Relaxed structures from a DFT study of CH3F adsorbed on α-quartz SiO2(0001) with 9.7 geminal silanols per nm²

They can include metastable forms and reference structures, such as a clean host or a free molecule. Learned potentials proposed many of the starting structures, and made any amorphous part.

A slab (CFH31O84Si35), relaxed in r2SCAN+rVV10 with the first 56 atoms held:
152
Lattice="12.8783 0 0 -6.4392 11.153 0 0 0 26" pbc="T T F"
O 4.898 0.035 5
H 0.004 0.703 5.009
O 0.299 1.628 5
H 8.283 2.296 5.009
O 8.578 3.221 5
H 3.683 3.89 5.009
O 3.978 4.815 5
H -0.916 5.483 5.009
O -0.621 6.408 5
H 7.363 7.076 5.009
O 7.658 8.001 5
H 2.764 8.669 5.009
O 3.058 9.595 5
H -1.836 10.263 5.009
H 6.634 0.006 5.192
H 2.035 1.599 5.192
H 10.314 3.192 5.192
H 5.714 4.786 5.192
H 1.115 6.379 5.192
H -3.485 7.972 5.192
H 4.794 9.565 5.192
O 7.541 0.274 5.441
O 2.942 1.867 5.441
O -1.658 3.46 5.441
O 6.621 5.053 5.441
O 2.022 6.647 5.441
O -2.578 8.24 5.441
O 5.701 9.833 5.441
Si 4.106 0.968 6.098
Si -0.493 2.562 6.098
Si 7.786 4.155 6.098
Si 3.187 5.748 6.098
Si -1.413 7.341 6.098
Si 6.866 8.935 6.098
Si 2.267 10.528 6.098
O 9.677 0.513 6.697
O 5.077 2.107 6.697
O 0.478 3.7 6.697
O 8.757 5.293 6.697
O 4.157 6.887 6.697
O -0.442 8.48 6.697
O -5.042 10.073 6.697
O -0.869 1.538 7.291
O 7.41 3.131 7.291
O 2.81 4.724 7.291
O -1.789 6.317 7.291
O 6.49 7.911 7.291
O 1.891 9.504 7.291
O -2.709 11.097 7.291
Si 10.744 0.739 7.89
Si 6.144 2.333 7.89
Si 1.545 3.926 7.89
Si -3.054 5.519 7.89
Si 5.224 7.113 7.89
Si 0.625 8.706 7.89
Si -3.974 10.299 7.89
O 6.629 0.914 8.476
O 2.014 2.505 8.482
O 10.297 4.1 8.487
O 5.695 5.692 8.485
O 1.096 7.286 8.486
O -3.504 8.879 8.486
O 4.776 10.473 8.489
O 10.066 1.575 9.095
O 5.466 3.165 9.097
O 0.865 4.761 9.096
O 9.145 6.354 9.095
O 4.544 7.947 9.095
O -0.053 9.542 9.094
O -4.65 11.134 9.097
Si 1.747 1.476 9.699
Si 10.027 3.068 9.7
Si 5.425 4.66 9.699
Si 0.826 6.255 9.7
Si -3.774 7.848 9.701
Si 4.504 9.44 9.701
Si -0.089 11.039 9.691
O 4.895 0.109 10.35
O 0.295 1.68 10.377
O 8.574 3.275 10.376
O 3.972 4.866 10.373
O -0.624 6.466 10.38
O 7.652 8.055 10.377
O 3.05 9.646 10.376
O 7.486 0.118 10.817
O 2.89 1.724 10.814
O -1.709 3.304 10.821
O 6.568 4.897 10.818
O 1.969 6.489 10.82
O -2.633 8.085 10.821
O 5.644 9.672 10.824
Si 4.188 1.034 11.472
Si -0.412 2.62 11.487
Si 7.864 4.215 11.484
Si 3.265 5.805 11.485
Si -1.334 7.406 11.489
Si 6.942 8.99 11.49
Si 2.342 10.588 11.485
O 9.853 0.53 11.986
O 5.253 2.122 12
O 0.66 3.71 11.997
O 8.934 5.311 11.988
O 4.335 6.9 11.988
O -0.271 8.505 12
O -4.873 10.084 12.004
O 3.738 0.173 12.756
O -0.865 1.791 12.8
O 7.415 3.388 12.798
O 2.818 4.978 12.799
O -1.785 6.575 12.801
O 6.494 8.157 12.801
O 1.894 9.761 12.8
Si 10.761 0.887 13.281
Si 6.169 2.479 13.29
Si 1.574 4.068 13.289
Si -3.035 5.668 13.282
Si 5.242 7.255 13.285
Si 0.648 8.853 13.291
Si -3.947 10.45 13.286
O 6.927 1.229 13.987
O 2.313 2.826 14.011
O -2.299 4.419 13.999
O 5.977 6.007 14.004
O 1.401 7.599 13.986
O -3.223 9.203 14.022
O 5.061 10.79 13.996
H 0.604 0.016 14.242
H 6.483 0.398 14.242
H 1.919 1.949 14.192
H 10.172 3.548 14.178
H 5.571 5.133 14.182
H 0.992 6.732 14.177
H -3.629 8.327 14.177
H 4.654 9.919 14.175
O 1.56 0.198 14.291
H 8.88 1.59 14.271
O 9.835 1.784 14.288
O 5.257 3.383 14.303
H -0.307 4.779 14.28
O 0.648 4.971 14.295
H 7.962 6.371 14.275
O 8.916 6.566 14.289
H 3.361 7.963 14.271
O 4.316 8.156 14.289
H -1.23 9.587 14.275
O -0.268 9.726 14.326
H 4.315 3.142 14.35
F 4.276 0.621 15.456
C 3.986 0.063 16.706
H -3.501 10.919 16.705
H -1.806 10.351 16.85
H 4.177 0.818 17.467

A slab (CFH31O84Si35), relaxed in r2SCAN+rVV10 with the first 56 atoms held:
152
Lattice="12.8783 0 0 -6.4392 11.153 0 0 0 26" pbc="T T F"
O 4.898 0.035 5
H 0.004 0.703 5.009
O 0.299 1.628 5
H 8.283 2.296 5.009
O 8.578 3.221 5
H 3.683 3.89 5.009
O 3.978 4.815 5
H -0.916 5.483 5.009
O -0.621 6.408 5
H 7.363 7.076 5.009
O 7.658 8.001 5
H 2.764 8.669 5.009
O 3.058 9.595 5
H -1.836 10.263 5.009
H 6.634 0.006 5.192
H 2.035 1.599 5.192
H 10.314 3.192 5.192
H 5.714 4.786 5.192
H 1.115 6.379 5.192
H -3.485 7.972 5.192
H 4.794 9.565 5.192
O 7.541 0.274 5.441
O 2.942 1.867 5.441
O -1.658 3.46 5.441
O 6.621 5.053 5.441
O 2.022 6.647 5.441
O -2.578 8.24 5.441
O 5.701 9.833 5.441
Si 4.106 0.968 6.098
Si -0.493 2.562 6.098
Si 7.786 4.155 6.098
Si 3.187 5.748 6.098
Si -1.413 7.341 6.098
Si 6.866 8.935 6.098
Si 2.267 10.528 6.098
O 9.677 0.513 6.697
O 5.077 2.107 6.697
O 0.478 3.7 6.697
O 8.757 5.293 6.697
O 4.157 6.887 6.697
O -0.442 8.48 6.697
O -5.042 10.073 6.697
O -0.869 1.538 7.291
O 7.41 3.131 7.291
O 2.81 4.724 7.291
O -1.789 6.317 7.291
O 6.49 7.911 7.291
O 1.891 9.504 7.291
O -2.709 11.097 7.291
Si 10.744 0.739 7.89
Si 6.144 2.333 7.89
Si 1.545 3.926 7.89
Si -3.054 5.519 7.89
Si 5.224 7.113 7.89
Si 0.625 8.706 7.89
Si -3.974 10.299 7.89
O 6.617 0.914 8.488
O 2.032 2.507 8.475
O 10.295 4.099 8.485
O 5.696 5.694 8.488
O 1.095 7.284 8.484
O -3.504 8.879 8.486
O 4.776 10.472 8.486
O 10.068 1.575 9.097
O 5.466 3.168 9.095
O 0.867 4.757 9.098
O 9.142 6.355 9.095
O 4.545 7.948 9.095
O -0.055 9.54 9.094
O -4.651 11.134 9.095
Si 1.752 1.479 9.689
Si 10.027 3.069 9.7
Si 5.426 4.661 9.701
Si 0.825 6.253 9.698
Si -3.775 7.848 9.7
Si 4.504 9.442 9.701
Si -0.097 11.033 9.699
O 0.294 1.702 10.343
O 4.887 0.088 10.37
O 8.573 3.273 10.375
O 3.973 4.866 10.377
O -0.627 6.458 10.374
O 7.655 8.063 10.384
O 3.052 9.65 10.377
O 7.48 0.111 10.825
O 2.885 1.713 10.818
O -1.71 3.314 10.819
O 6.57 4.897 10.82
O 1.968 6.492 10.816
O -2.631 8.081 10.819
O 5.645 9.679 10.822
Si 4.183 1.029 11.482
Si -0.411 2.619 11.472
Si 7.866 4.212 11.486
Si 3.264 5.808 11.484
Si -1.334 7.399 11.484
Si 6.943 9.002 11.493
Si 2.34 10.584 11.491
O 9.836 0.529 12.006
O 5.256 2.123 11.983
O 0.654 3.705 12.005
O 8.94 5.301 11.995
O 4.335 6.903 11.987
O -0.265 8.494 11.987
O -4.876 10.103 12.006
O 3.738 0.2 12.795
O -0.857 1.749 12.751
O 7.415 3.384 12.799
O 2.81 4.986 12.798
O -1.781 6.571 12.799
O 6.492 8.168 12.802
O 1.894 9.748 12.801
Si 10.771 0.883 13.286
Si 6.162 2.479 13.279
Si 1.569 4.071 13.293
Si -3.027 5.663 13.287
Si 5.244 7.257 13.282
Si 0.641 8.848 13.284
Si -3.951 10.453 13.293
O 6.901 1.23 13.995
O 2.339 2.835 14
O -2.287 4.421 14.013
O 5.987 6.006 13.992
O 1.372 7.598 14.003
O -3.203 9.194 13.985
O 5.044 10.783 14.015
H 6.494 0.36 14.176
H 8.893 1.621 14.244
H 10.203 3.533 14.16
H 5.578 5.137 14.175
H 0.965 6.724 14.175
H -3.615 8.329 14.177
H 4.633 9.913 14.184
H 0.633 0.038 14.335
O 1.594 0.191 14.328
O 9.849 1.805 14.284
H 1.905 1.996 14.253
H 4.279 3.184 14.268
O 5.235 3.376 14.286
H -0.31 4.755 14.281
O 0.64 4.971 14.298
H 7.97 6.369 14.277
O 8.924 6.561 14.294
H 3.359 7.948 14.276
O 4.313 8.142 14.295
H -1.24 9.558 14.271
O -0.285 9.749 14.289
F -0.292 2.281 15.402
C -0.724 2.758 16.643
H 11.067 2.706 16.663
H -0.381 3.787 16.748
H -0.292 2.127 17.418

A slab (CFH31O84Si35), relaxed in r2SCAN+rVV10 with the first 56 atoms held:
152
Lattice="12.8783 0 0 -6.4392 11.153 0 0 0 26" pbc="T T F"
O 4.898 0.035 5
H 0.004 0.703 5.009
O 0.299 1.628 5
H 8.283 2.296 5.009
O 8.578 3.221 5
H 3.683 3.89 5.009
O 3.978 4.815 5
H -0.916 5.483 5.009
O -0.621 6.408 5
H 7.363 7.076 5.009
O 7.658 8.001 5
H 2.764 8.669 5.009
O 3.058 9.595 5
H -1.836 10.263 5.009
H 6.634 0.006 5.192
H 2.035 1.599 5.192
H 10.314 3.192 5.192
H 5.714 4.786 5.192
H 1.115 6.379 5.192
H -3.485 7.972 5.192
H 4.794 9.565 5.192
O 7.541 0.274 5.441
O 2.942 1.867 5.441
O -1.658 3.46 5.441
O 6.621 5.053 5.441
O 2.022 6.647 5.441
O -2.578 8.24 5.441
O 5.701 9.833 5.441
Si 4.106 0.968 6.098
Si -0.493 2.562 6.098
Si 7.786 4.155 6.098
Si 3.187 5.748 6.098
Si -1.413 7.341 6.098
Si 6.866 8.935 6.098
Si 2.267 10.528 6.098
O 9.677 0.513 6.697
O 5.077 2.107 6.697
O 0.478 3.7 6.697
O 8.757 5.293 6.697
O 4.157 6.887 6.697
O -0.442 8.48 6.697
O -5.042 10.073 6.697
O -0.869 1.538 7.291
O 7.41 3.131 7.291
O 2.81 4.724 7.291
O -1.789 6.317 7.291
O 6.49 7.911 7.291
O 1.891 9.504 7.291
O -2.709 11.097 7.291
Si 10.744 0.739 7.89
Si 6.144 2.333 7.89
Si 1.545 3.926 7.89
Si -3.054 5.519 7.89
Si 5.224 7.113 7.89
Si 0.625 8.706 7.89
Si -3.974 10.299 7.89
O 6.613 0.911 8.484
O 2.015 2.506 8.486
O 10.294 4.099 8.486
O 5.697 5.694 8.487
O 1.112 7.287 8.475
O -3.504 8.879 8.485
O 4.778 10.473 8.488
O 10.065 1.575 9.095
O 5.464 3.167 9.094
O 0.868 4.762 9.095
O 9.148 6.355 9.097
O 4.546 7.948 9.095
O -0.053 9.537 9.098
O -4.656 11.135 9.095
Si 1.745 1.476 9.701
Si 10.024 3.068 9.701
Si 5.423 4.66 9.699
Si 0.832 6.259 9.689
Si -3.771 7.849 9.7
Si 4.507 9.441 9.701
Si -0.095 11.033 9.698
O -0.625 6.482 10.344
O 4.892 0.084 10.376
O 0.297 1.69 10.385
O 8.571 3.275 10.377
O 3.968 4.869 10.37
O 7.654 8.053 10.376
O 3.054 9.647 10.376
O 7.488 0.119 10.816
O 2.889 1.708 10.819
O -1.714 3.306 10.822
O 6.561 4.891 10.824
O 1.966 6.493 10.818
O -2.629 8.094 10.819
O 5.65 9.677 10.821
Si 4.185 1.025 11.485
Si -0.416 2.63 11.494
Si 7.86 4.211 11.489
Si 3.263 5.809 11.482
Si -1.33 7.399 11.473
Si 6.947 8.992 11.487
Si 2.345 10.59 11.483
O 9.855 0.531 11.986
O 5.255 2.12 11.988
O 0.644 3.731 12.007
O 8.919 5.308 12.003
O 4.336 6.904 11.983
O -0.265 8.486 12.004
O -4.859 10.082 11.996
O 3.737 0.199 12.8
O -0.868 1.796 12.803
O 7.413 3.377 12.8
O 2.819 4.98 12.796
O -1.777 6.531 12.752
O 6.494 8.164 12.8
O 1.892 9.766 12.797
Si 10.762 0.886 13.282
Si 6.161 2.476 13.284
Si 1.568 4.082 13.294
Si -3.027 5.664 13.285
Si 5.241 7.26 13.28
Si 0.651 8.852 13.291
Si -3.949 10.445 13.288
O 6.894 1.227 14.004
O 2.315 2.824 13.989
O -2.316 4.411 14.017
O 5.98 6.011 13.996
O 1.418 7.615 13.998
O -3.21 9.203 14.017
O 5.066 10.788 13.992
H 6.488 0.353 14.175
H 1.903 1.958 14.178
H 10.15 3.541 14.184
H 5.573 5.14 14.176
H 7.97 6.4 14.24
H 0.986 6.776 14.248
H -3.599 8.315 14.161
H 4.656 9.919 14.175
O 1.563 0.192 14.294
H 8.876 1.576 14.276
O 9.83 1.771 14.294
H 4.279 3.185 14.271
O 5.234 3.377 14.289
H -0.287 4.822 14.336
O 0.673 4.975 14.327
O 8.925 6.584 14.28
H 3.358 7.965 14.268
O 4.314 8.157 14.286
H -1.224 9.534 14.288
O -0.276 9.756 14.296
H -5.83 11.152 14.278
F -1.23 7.062 15.412
H -2.787 7.365 16.662
C -1.705 7.489 16.656
H -1.433 8.537 16.782
H -1.24 6.876 17.427

A slab (CFH31O84Si35), relaxed in r2SCAN+rVV10 with the first 56 atoms held:
152
Lattice="12.8783 0 0 -6.4392 11.153 0 0 0 26" pbc="T T F"
O 4.898 0.035 5
H 0.004 0.703 5.009
O 0.299 1.628 5
H 8.283 2.296 5.009
O 8.578 3.221 5
H 3.683 3.89 5.009
O 3.978 4.815 5
H -0.916 5.483 5.009
O -0.621 6.408 5
H 7.363 7.076 5.009
O 7.658 8.001 5
H 2.764 8.669 5.009
O 3.058 9.595 5
H -1.836 10.263 5.009
H 6.634 0.006 5.192
H 2.035 1.599 5.192
H 10.314 3.192 5.192
H 5.714 4.786 5.192
H 1.115 6.379 5.192
H -3.485 7.972 5.192
H 4.794 9.565 5.192
O 7.541 0.274 5.441
O 2.942 1.867 5.441
O -1.658 3.46 5.441
O 6.621 5.053 5.441
O 2.022 6.647 5.441
O -2.578 8.24 5.441
O 5.701 9.833 5.441
Si 4.106 0.968 6.098
Si -0.493 2.562 6.098
Si 7.786 4.155 6.098
Si 3.187 5.748 6.098
Si -1.413 7.341 6.098
Si 6.866 8.935 6.098
Si 2.267 10.528 6.098
O 9.677 0.513 6.697
O 5.077 2.107 6.697
O 0.478 3.7 6.697
O 8.757 5.293 6.697
O 4.157 6.887 6.697
O -0.442 8.48 6.697
O -5.042 10.073 6.697
O -0.869 1.538 7.291
O 7.41 3.131 7.291
O 2.81 4.724 7.291
O -1.789 6.317 7.291
O 6.49 7.911 7.291
O 1.891 9.504 7.291
O -2.709 11.097 7.291
Si 10.744 0.739 7.89
Si 6.144 2.333 7.89
Si 1.545 3.926 7.89
Si -3.054 5.519 7.89
Si 5.224 7.113 7.89
Si 0.625 8.706 7.89
Si -3.974 10.299 7.89
O 6.614 0.913 8.486
O 2.017 2.506 8.487
O 10.308 4.1 8.478
O 5.694 5.692 8.483
O 1.098 7.287 8.488
O -3.504 8.878 8.484
O 4.776 10.472 8.487
O 10.066 1.575 9.094
O 5.469 3.169 9.097
O 0.868 4.762 9.095
O 9.146 6.351 9.097
O 4.544 7.948 9.095
O -0.055 9.541 9.095
O -4.654 11.133 9.094
Si 1.744 1.473 9.7
Si 10.029 3.071 9.692
Si 5.428 4.663 9.7
Si 0.83 6.255 9.701
Si -3.774 7.846 9.698
Si 4.505 9.442 9.701
Si -0.096 11.035 9.7
O 4.89 0.088 10.376
O 0.289 1.68 10.372
O 8.574 3.293 10.352
O 3.976 4.867 10.377
O -0.623 6.461 10.377
O 7.652 8.052 10.374
O 3.056 9.655 10.382
O 7.485 0.118 10.821
O 2.882 1.706 10.823
O -1.714 3.304 10.819
O 6.572 4.911 10.815
O 1.973 6.491 10.82
O -2.63 8.085 10.816
O 5.648 9.676 10.82
Si 4.182 1.026 11.489
Si -0.416 2.621 11.482
Si 7.867 4.217 11.476
Si 3.269 5.806 11.488
Si -1.333 7.404 11.483
Si 6.946 8.992 11.484
Si 2.343 10.593 11.491
O 9.844 0.54 12.002
O 5.244 2.121 11.999
O 0.655 3.716 11.984
O 8.936 5.303 12.004
O 4.342 6.895 11.999
O -0.263 8.5 11.986
O -4.864 10.088 11.987
O 3.734 0.192 12.801
O -0.863 1.792 12.797
O 7.416 3.358 12.761
O 2.814 4.977 12.799
O -1.784 6.58 12.798
O 6.499 8.166 12.799
O 1.894 9.761 12.802
Si 10.765 0.892 13.29
Si 6.168 2.481 13.286
Si 1.562 4.072 13.28
Si -3.025 5.665 13.29
Si 5.256 7.255 13.291
Si 0.645 8.852 13.283
Si -3.957 10.443 13.283
O 6.898 1.229 14.004
O 2.299 2.823 13.996
O -2.26 4.423 13.994
O 5.999 6.016 14.014
O 1.385 7.601 13.992
O -3.223 9.194 14.002
O 5.067 10.792 13.998
H 6.486 0.362 14.185
H 1.892 1.951 14.176
H 10.188 3.566 14.19
H 5.608 5.137 14.197
H 0.976 6.731 14.174
H -3.629 8.321 14.177
H 4.661 9.921 14.178
O 1.555 0.189 14.289
H 8.897 1.642 14.293
O 9.859 1.79 14.314
H 4.287 3.205 14.251
O 5.242 3.39 14.285
H -0.322 4.777 14.262
O 0.634 4.969 14.287
H 7.995 6.328 14.334
O 8.94 6.567 14.306
H 3.375 7.964 14.279
O 4.329 8.159 14.294
H -1.238 9.549 14.276
O -0.284 9.741 14.295
H -5.839 11.148 14.273
F 8.044 3.932 15.401
C 8.613 4.046 16.674
H 9.125 5.007 16.73
H 9.318 3.226 16.804
H 7.812 3.989 17.409
